Relaxed surfaces of WTe2 (Pmn21)

Miller indices refer to the conventional cell with roughly a = 3.5 Å, b = 6.3 Å, c = 15.0 Å. A slab's termination, or an adsorbate's site, needn't be the most stable one. Unless it was free, the lattice is the bulk crystal's, which may come from another functional.

A (001) slab (8 Te and 4 W atoms), relaxed in r2SCAN+D4 with the first 4 atoms held:
12
Lattice="3.503 0 0 0 6.2843 0 0 0 26.1305" pbc="T T F"
Te 1.752 2.088 10.901
Te 0 5.269 11.522
Te 0 2.022 14.608
Te 1.752 5.123 15.229
Te 1.752 4.262 7.373
Te 0 1.166 7.978
W 0 3.65 9.34
W 1.752 5.886 9.551
W 1.752 2.637 16.579
W 0 0.401 16.79
Te 0 4.201 18.152
Te 1.752 1.014 18.758

A (112) slab (32 Te and 16 W atoms), relaxed in r2SCAN+D4 with the first 14 atoms held:
48
Lattice="7.1947 0 0 3.4112 15.7167 0 0 0 26.6719" pbc="T T F"
W 2.581 3.766 11.765
W 6.971 3.4 12.09
Te 9.154 12.591 12.942
Te 6.654 0.872 13.007
W 6.938 10.855 13.044
Te 5.523 13.171 13.167
Te 3.092 1.437 13.267
Te 4.755 4.537 13.406
Te 5.549 8.56 13.411
W 4.133 10.877 13.533
Te 9.111 9.14 13.634
Te 1.191 5.102 13.665
W 0.875 2.574 14.583
W 5.266 2.208 14.908
Te 2.981 4.363 7.13
Te 6.565 4.491 7.534
W 1.538 4.576 9.32
W 4.459 4.65 9.279
Te 3.689 13.445 9.556
Te 7.259 13.985 9.578
Te 1.141 2.104 10.104
Te 4.77 2.382 10.434
Te 7.283 9.816 10.507
W 8.727 12.028 10.509
Te 6.619 5.854 10.554
Te 3.74 10.295 10.674
Te 3.02 6.289 10.805
W 5.842 12.099 10.779
Te 7.467 11.435 15.756
W 5.289 9.695 15.857
Te 8.25 15.403 15.875
Te 3.849 11.988 15.985
Te 1.238 0.125 16.126
Te 3.067 3.572 16.249
Te 3.92 7.351 16.241
Te 7.464 7.797 16.236
W 2.486 9.699 16.273
Te 6.704 3.865 16.584
W 3.4 1.314 17.411
W 6.315 1.396 17.364
W 3.514 8.438 18.575
W 7.786 8.454 18.674
Te 5.627 10.222 18.718
Te 9.227 10.69 18.791
Te 1.286 1.479 19.153
Te 4.873 1.68 19.549
Te 5.678 7.018 19.679
Te 2.076 6.607 19.807

A (112) slab (32 Te and 16 W atoms), relaxed in r2SCAN+D4 with the first 14 atoms held:
48
Lattice="7.1947 0 0 3.4112 15.7167 0 0 0 26.7364" pbc="T T F"
W 4.287 4.957 11.829
W 1.482 4.591 12.154
Te 3.665 13.782 13.007
Te 1.165 2.064 13.071
W 8.643 12.046 13.108
Te 7.229 14.362 13.232
Te 4.798 2.628 13.331
Te 6.461 5.728 13.471
Te 7.255 9.751 13.475
W 5.839 12.068 13.597
Te 2.896 6.293 13.73
Te 3.622 10.331 13.699
W 2.581 3.766 14.647
W 6.971 3.4 14.973
Te 7.285 0.594 6.829
Te 3.684 0.184 6.958
Te 4.681 5.478 7.188
Te 8.267 5.687 7.584
Te 3.545 12.23 7.851
Te 7.145 12.698 7.925
W 4.986 14.466 7.966
W 9.258 14.482 8.065
W 6.153 5.85 9.325
W 3.238 5.768 9.372
Te 2.847 3.301 10.154
W 3.092 13.222 10.368
Te 5.307 15.125 10.403
Te 8.853 15.571 10.398
Te 6.487 3.592 10.49
Te 8.316 7.04 10.611
Te 8.923 10.933 10.657
W 7.484 13.228 10.784
Te 4.713 7.478 10.86
Te 5.306 11.487 10.885
Te 6.532 0.876 15.93
W 6.934 10.823 15.863
Te 9.035 12.627 15.967
W 4.048 10.895 16.132
Te 5.492 13.106 16.134
Te 2.936 1.311 16.183
Te 4.782 4.782 16.302
Te 1.218 5.06 16.634
Te 5.515 8.939 17.065
Te 9.087 9.48 17.088
W 0.821 2.588 17.416
W 5.094 2.514 17.458
Te 2.988 2.671 19.203
Te 6.573 2.8 19.607

A (111) slab (32 Te and 16 W atoms), relaxed in r2SCAN+D4 with the first 19 atoms held:
48
Lattice="7.1947 0 0 1.7056 14.7962 0 0 0 26.5555" pbc="T T F"
Te 3.818 0.246 11.172
W 6.938 12.744 11.492
W 2.581 5.542 11.587
W 6.971 5.244 11.976
W 4.133 12.859 11.968
Te 5.549 10.562 12.29
Te 1.917 11.173 12.399
Te 4.755 6.611 13.052
Te 1.191 7.215 13.198
Te 6.654 2.938 13.357
Te 3.092 3.542 13.505
Te 7.448 13.797 14.055
Te 3.818 14.409 14.166
W 5.232 12.112 14.486
W 0.875 4.909 14.581
W 5.266 4.611 14.97
W 2.428 12.226 14.962
Te 3.844 9.929 15.283
Te 7.406 10.541 15.392
Te 2.981 5.181 6.934
Te 6.566 5.44 7.289
Te 5.64 0.392 7.527
Te 3.741 14.775 7.704
W 1.626 13.543 8.945
W 1.538 5.873 9.025
W 4.455 5.945 8.964
W 5.906 13.578 9.041
Te 7.385 11.314 9.206
Te 3.79 11.806 9.242
Te 6.618 7.368 9.986
Te 3.016 7.838 10.159
Te 1.145 3.597 10.259
Te 4.783 3.948 10.533
Te 1.947 14.625 11.232
Te 3.066 6.206 16.019
Te 6.705 6.563 16.288
Te 4.835 2.319 16.402
Te 1.233 2.795 16.57
Te 5.635 13.215 17.183
Te 2.089 13.721 17.261
W 3.527 11.43 17.425
W 6.312 4.289 17.531
W 3.397 4.215 17.595
W 7.843 11.548 17.682
Te 2.101 9.738 18.886
Te 5.673 10.365 18.908
Te 1.284 4.724 19.267
Te 4.87 4.994 19.619

A (011) slab (16 Te and 8 W atoms), relaxed in r2SCAN+D4 with the first 10 atoms held:
24
Lattice="3.503 0 0 0 15.7816 0 0 0 26.577" pbc="T T F"
W 1.752 6.246 11.389
W 1.752 13.986 11.571
Te 0 11.933 11.792
Te 0 0.258 12.382
Te 1.752 8.475 13.135
Te 0 5.437 13.442
Te 1.752 13.74 14.392
Te 1.752 2.063 14.98
W 0 0.011 15.202
W 0 7.665 15.188
Te 1.752 5.477 7.282
Te 1.752 11.477 8.23
Te 1.752 15.224 9.091
W 0 5.256 9.385
W 0 13.203 9.461
Te 0 7.846 10.062
Te 1.752 3.59 10.595
Te 0 10.322 15.984
Te 1.752 6.067 16.519
W 1.752 8.656 17.194
W 1.752 0.793 17.311
Te 0 14.553 17.682
Te 0 2.523 18.537
Te 0 8.434 19.296

A (012) slab (24 Te and 12 W atoms), relaxed in r2SCAN+D4 with the first 19 atoms held:
36
Lattice="3.503 0 0 0 19.1712 0 0 0 31.2401" pbc="T T F"
Te 1.752 3.095 12.115
W 1.752 10.125 12.178
Te 1.752 7.417 12.386
Te 1.752 18.175 12.788
W 0 1.205 12.944
Te 1.752 12.776 13.172
Te 0 9.971 14.379
W 1.752 2.511 14.77
Te 0 4.713 14.926
Te 0 15.331 15.168
W 0 12.621 15.374
Te 0 0.619 15.597
Te 1.752 7.215 16.861
W 1.752 14.245 16.923
Te 1.752 11.537 17.131
Te 1.752 3.124 17.533
W 0 5.325 17.69
Te 1.752 16.896 17.918
Te 0 14.091 19.125
Te 1.752 17.815 7.307
Te 1.752 14.007 7.769
W 0 16.047 8.352
Te 1.752 7.972 8.599
W 1.752 17.504 10.059
Te 0 0.544 10.165
Te 0 11.192 10.399
W 0 8.518 10.644
Te 0 15.65 10.988
W 1.752 6.702 19.469
Te 0 0.371 20.021
Te 0 8.718 20.13
W 0 16.767 20.1
Te 0 4.886 20.428
W 1.752 18.346 21.692
Te 1.752 15.675 21.854
Te 0 18.813 23.755

A (012) slab (40 Te and 20 W atoms), relaxed in r2SCAN+D4 with the first 19 atoms held:
60
Lattice="3.503 0 0 0 19.1712 0 0 0 40.7308" pbc="T T F"
Te 1.752 7.215 16.861
W 1.752 14.245 16.923
Te 1.752 11.537 17.131
Te 1.752 3.124 17.533
W 0 5.325 17.69
Te 1.752 16.896 17.918
Te 0 14.091 19.125
W 1.752 6.631 19.515
Te 0 8.833 19.671
Te 0 0.28 19.914
W 0 16.741 20.12
Te 0 4.739 20.342
Te 1.752 11.335 21.606
W 1.752 18.365 21.669
Te 1.752 15.656 21.876
Te 1.752 7.244 22.279
W 0 9.445 22.435
Te 1.752 1.845 22.663
Te 0 18.211 23.87
Te 1.752 17.744 7.378
Te 1.752 13.944 7.844
W 0 15.983 8.43
Te 1.752 8.149 8.492
W 1.752 17.445 10.132
Te 0 0.482 10.203
Te 0 11.253 10.433
W 0 8.579 10.565
Te 0 15.599 11.07
Te 1.752 3.055 12.098
Te 1.752 7.355 12.219
W 1.752 10.129 12.178
Te 1.752 18.15 12.867
W 0 1.178 12.962
Te 1.752 12.776 13.174
Te 0 9.975 14.369
W 1.752 2.515 14.768
Te 0 4.72 14.919
Te 0 15.336 15.176
W 0 12.625 15.375
Te 0 0.636 15.622
W 1.752 10.767 24.254
Te 0 12.971 24.369
Te 0 4.388 24.661
W 0 1.682 24.873
Te 0 8.881 25.097
Te 1.752 15.5 26.203
W 1.752 3.303 26.42
Te 1.752 0.59 26.631
Te 1.752 11.444 27.008
W 0 13.64 27.116
Te 1.752 5.966 27.361
Te 0 3.177 28.637
W 1.752 15.076 28.838
Te 0 8.65 29.415
Te 0 17.109 29.445
W 0 5.877 29.548
Te 0 13.294 29.864
W 1.752 7.488 31.11
Te 1.752 4.822 31.326
Te 0 7.992 33.164

A (130) slab (56 Te and 28 W atoms), relaxed in r2SCAN+D4:
84
Lattice="12.2447 0 0 0 14.4764 0 0 0 28.2347" pbc="T T F"
Te 3.773 6.09 6.742
Te 11.935 8.461 6.872
W 1.72 7.253 7.899
Te 8.611 1.021 8.106
Te 4.575 12.998 8.21
Te 8.681 7.966 8.398
Te 0.59 5.087 8.932
Te 6.781 5.91 8.853
W 4.298 7.163 9.118
Te 2.732 9.319 9.244
W 6.58 14.264 9.229
W 11.049 7.047 9.322
Te 1.29 13.483 9.735
Te 11.648 1.089 10.167
Te 5.416 1.92 10.272
W 1.421 7.261 10.513
W 9.158 14.367 10.451
Te 9.791 5.031 10.578
Te 11.821 9.252 10.639
Te 7.609 12.207 10.553
Te 5.913 8.751 10.677
W 3.659 14.404 10.657
Te 3.644 5.479 10.919
W 7.961 6.925 11.238
Te 2.387 1.934 11.913
W 6.271 14.219 11.852
W 10.845 7.172 11.982
Te 4.439 12.208 11.981
Te 10.747 12.735 12.012
Te 8.486 1.552 12.261
W 0.548 0.068 12.573
Te 6.763 4.991 12.575
Te 8.88 9.01 12.572
Te 0.676 5.578 12.652
Te 2.675 8.553 12.684
W 5.076 7.094 12.833
W 3.445 14.284 13.316
Te 11.618 2.035 13.896
Te 1.473 12.449 13.887
Te 5.514 1.409 13.997
Te 7.539 12.931 14.015
W 7.471 7.16 14.087
W 9.939 14.399 14.147
Te 9.872 5.693 14.219
Te 11.896 8.647 14.238
Te 3.694 5.211 14.348
Te 5.793 9.273 14.338
W 1.721 7.046 14.918
W 0.09 14.332 15.402
Te 2.491 1.315 15.551
Te 4.49 12.816 15.583
Te 8.531 1.772 15.663
W 4.618 7.306 15.661
Te 10.648 12.229 15.66
Te 8.925 8.79 15.974
Te 6.663 5.497 16.223
Te 0.728 4.97 16.254
Te 2.779 9.173 16.322
W 6.566 14.411 16.252
W 11.14 6.981 16.383
W 9.449 14.163 16.997
Te 1.522 12.717 17.316
Te 11.497 1.513 17.557
Te 5.589 2.014 17.595
W 1.507 7.166 17.577
W 3.745 0.022 17.722
Te 9.802 4.968 17.682
Te 7.62 12.269 17.657
W 8.252 7.129 17.783
Te 11.994 9.158 17.962
Te 5.763 8.328 18.068
Te 3.876 6.245 18.5
W 6.362 14.286 18.913
Te 2.434 2.081 18.99
W 10.831 7.026 19.005
W 0.868 14.401 19.117
Te 4.576 12.326 19.303
Te 10.63 13.148 19.382
Te 8.73 0.728 19.836
Te 0.591 5.76 20.024
Te 8.8 8.259 20.128
W 3.446 0.015 20.335
Te 5.475 1.223 21.362
Te 1.393 13.328 21.492

A (017) slab (48 Te and 24 W atoms), relaxed in r2SCAN+D4 with the first 35 atoms held:
72
Lattice="3.503 0 0 0 46.3109 0 0 0 29.0001" pbc="T T F"
Te 0 15.985 11.704
Te 0 5.008 11.808
W 1.752 9.982 11.803
Te 0 26.003 11.752
W 1.752 33.173 12.036
Te 1.752 29.146 12.131
Te 0 41.113 13.007
W 0 37.086 13.102
W 0 13.763 13.269
Te 1.752 18.737 13.263
Te 1.752 7.762 13.369
Te 1.752 44.254 13.386
Te 0 21.954 13.668
Te 0 31.972 13.716
Te 0 10.977 13.772
W 1.752 15.951 13.767
W 1.752 39.142 14.001
Te 1.752 35.115 14.096
Te 0 0.772 14.971
W 0 43.055 15.067
W 0 19.732 15.233
Te 1.752 24.706 15.228
Te 1.752 13.731 15.333
Te 1.752 3.912 15.351
Te 0 27.923 15.632
Te 0 16.946 15.737
W 1.752 21.92 15.732
Te 0 37.942 15.681
W 1.752 45.112 15.965
Te 1.752 41.085 16.06
Te 0 6.741 16.936
W 0 2.714 17.031
W 0 25.702 17.198
Te 1.752 30.675 17.192
Te 1.752 19.701 17.298
Te 1.752 26.145 7.496
Te 1.752 0.327 7.834
Te 0 4.001 7.809
Te 0 29.163 9.069
W 0 1.809 9.344
Te 1.752 6.78 9.318
W 0 25.089 9.256
Te 1.752 32.309 9.46
Te 0 10.012 9.741
Te 1.752 23.022 9.73
W 1.752 3.988 9.875
W 1.752 27.195 10.062
Te 0 35.15 11.033
W 0 31.111 11.139
W 0 7.789 11.299
Te 1.752 12.767 11.287
Te 1.752 1.668 11.394
Te 1.752 38.283 11.424
Te 1.752 9.835 17.183
Te 0 34.023 17.612
Te 0 43.914 17.644
Te 0 22.917 17.714
W 1.752 27.895 17.702
W 1.752 4.781 17.928
Te 1.752 0.738 18.035
W 0 8.721 18.932
Te 0 12.899 19.111
W 0 31.696 19.125
Te 1.752 25.671 19.259
Te 0 3.59 19.609
W 1.752 10.848 19.651
Te 0 28.904 19.682
W 1.752 33.875 19.661
Te 1.752 6.771 19.976
Te 1.752 31.68 21.192
Te 0 35.352 21.175
Te 0 9.865 21.454

A (110) slab (32 Te and 16 W atoms), relaxed in r2SCAN+D4 with the first 18 atoms held:
48
Lattice="7.1947 0 0 0 14.4764 0 0 0 27.4177" pbc="T T F"
W 6.971 7.029 11.661
Te 0.254 1.35 11.927
Te 3.818 1.972 11.909
Te 4.755 8.589 12.431
Te 1.191 9.21 12.449
W 5.232 14.267 12.697
W 2.428 0.001 13.139
Te 6.654 5.058 13.49
Te 3.092 5.679 13.509
Te 3.844 12.296 13.928
Te 0.211 12.918 13.908
W 0.875 7.24 14.279
W 5.266 7.029 14.721
Te 5.743 1.35 14.987
Te 2.112 1.972 14.968
Te 3.049 8.589 15.491
Te 6.68 9.21 15.509
W 3.527 14.267 15.757
Te 2.983 5.829 6.771
Te 6.575 6.166 7.049
Te 5.551 1.388 8.35
Te 1.973 0.75 8.456
W 4.463 7.017 8.581
W 1.536 6.957 8.66
Te 6.622 8.648 9.249
Te 3.014 9.108 9.356
W 6.994 14.343 9.909
W 4.122 0.042 10.136
Te 1.135 5.019 10.366
Te 4.783 5.427 10.55
Te 5.556 12.307 10.779
Te 2.011 12.831 10.757
W 2.557 7.203 11.283
W 0.746 14.441 16.135
Te 4.942 5.068 16.639
Te 1.292 5.592 16.66
Te 5.715 12.665 16.868
Te 2.168 12.257 17.052
W 6.376 7.28 17.282
W 3.504 7.105 17.509
Te 0.289 1.87 18.062
Te 3.876 1.41 18.168
W 1.767 14.195 18.758
W 6.034 14.255 18.837
Te 1.33 7.988 18.962
Te 4.947 8.626 19.068
Te 3.923 13.404 20.369
Te 0.32 13.067 20.647

A (010) slab (16 Te and 8 W atoms), relaxed in r2SCAN+D4:
24
Lattice="3.503 0 0 0 14.4764 0 0 0 29.416" pbc="T T F"
Te 1.752 5.949 7.299
W 0 7.112 9.065
Te 1.752 9.141 9.405
Te 1.752 1.536 10.103
Te 0 5.105 10.825
W 1.752 7.126 11.307
W 0 0.336 11.852
Te 1.752 12.777 12.166
Te 0 8.768 12.766
Te 0 2.326 13.634
Te 1.752 5.914 13.87
W 1.752 0.307 14.084
W 0 7.545 15.332
Te 0 13.152 15.546
Te 1.752 9.564 15.782
Te 1.752 1.53 16.65
Te 0 5.539 17.25
W 1.752 7.574 17.564
W 0 14.364 18.109
Te 1.752 12.343 18.591
Te 0 8.774 19.313
Te 0 1.902 20.011
W 1.752 14.351 20.351
Te 0 13.188 22.117
